Relaxed surfaces of Ta4C3N (Pm-3m)

Miller indices refer to the conventional cell with roughly a = 4.4 Å. A slab's termination, or an adsorbate's site, needn't be the most stable one. Unless it was free, the lattice is the bulk crystal's, which may come from another functional.

A (100) slab with C added as an adsorbate (C13N4Ta16), relaxed in RPBE with the first 16 atoms held:
33
Lattice="4.4807 4.4807 0 -4.4807 4.4807 0 0 0 21.6211" pbc="T T F"
C 0 0 6.059
C 0 4.481 6.059
N -2.24 2.24 6.184
N 2.24 2.24 6.184
Ta 0 2.24 6.342
Ta -2.24 4.481 6.342
Ta 2.24 4.481 6.342
Ta 0 6.721 6.342
Ta 0 0 8.44
Ta -2.24 2.24 8.44
C 0 2.24 8.44
Ta 2.24 2.24 8.44
C -2.24 4.481 8.44
Ta 0 4.481 8.44
C 2.24 4.481 8.44
C 0 6.721 8.44
Ta -0.002 2.24 10.644
Ta -2.24 4.479 10.585
Ta 2.24 4.482 10.603
Ta 0.002 6.721 10.644
N -2.24 2.239 10.689
N 2.24 2.241 10.688
C -4.47 4.481 10.703
C -0.011 4.481 10.703
Ta 2.24 2.341 12.827
Ta -4.45 4.479 12.815
Ta -0.031 4.479 12.815
Ta 2.24 6.616 12.83
C 0 2.239 12.927
C 0 6.719 12.927
C 2.24 4.479 12.998
C -2.24 3.831 14.154
C -2.24 5.125 14.15

A (100) slab with C added as an adsorbate (C13N4Ta16), relaxed in RPBE with the first 16 atoms held:
33
Lattice="4.4807 4.4807 0 -4.4807 4.4807 0 0 0 21.6211" pbc="T T F"
C 0 2.24 6.109
C -2.24 4.481 6.109
C 2.24 4.481 6.109
C 0 6.721 6.109
Ta 0 0 6.325
Ta -2.24 2.24 6.328
Ta 2.24 2.24 6.328
Ta 0 4.481 6.325
C 0 0 8.44
N -2.24 2.24 8.44
Ta 0 2.24 8.44
N 2.24 2.24 8.44
Ta -2.24 4.481 8.44
C 0 4.481 8.44
Ta 2.24 4.481 8.44
Ta 0 6.721 8.44
Ta 0 0 10.571
Ta 0 4.48 10.595
Ta -2.24 2.24 10.701
C 0 2.243 10.69
Ta 2.24 2.24 10.701
C -2.251 4.481 10.713
C 2.251 4.481 10.713
C 0 6.719 10.69
Ta 0 2.335 12.823
Ta -2.317 4.481 12.819
Ta 2.317 4.481 12.819
Ta 0 6.627 12.822
N -2.24 2.24 12.894
N 2.24 2.24 12.894
C 0 4.481 13.009
C 0 0.65 14.142
C 0 8.31 14.142

A (100) slab with C added as an adsorbate (C13N4Ta16), relaxed in RPBE with the first 16 atoms held:
33
Lattice="4.4807 4.4807 0 -4.4807 4.4807 0 0 0 21.6211" pbc="T T F"
C 0 0 6.059
C 0 4.481 6.059
N -2.24 2.24 6.184
N 2.24 2.24 6.184
Ta 0 2.24 6.342
Ta -2.24 4.481 6.342
Ta 2.24 4.481 6.342
Ta 0 6.721 6.342
Ta 0 0 8.44
Ta -2.24 2.24 8.44
C 0 2.24 8.44
Ta 2.24 2.24 8.44
C -2.24 4.481 8.44
Ta 0 4.481 8.44
C 2.24 4.481 8.44
C 0 6.721 8.44
Ta 0.028 2.216 10.628
Ta 2.279 4.453 10.587
Ta -0.03 6.759 10.642
C 0.003 0.011 10.703
N 2.238 2.243 10.704
Ta -2.256 4.494 10.667
C 0.016 4.478 10.68
N 2.241 6.713 10.682
Ta -2.255 2.292 12.771
Ta -0.053 4.5 12.766
Ta -4.437 4.491 12.886
Ta -2.258 6.655 12.89
C 0.048 6.681 12.862
C 0.012 2.249 12.975
C -2.237 4.478 13.055
C 2.188 4.59 13.427
C 2.92 3.752 14.229
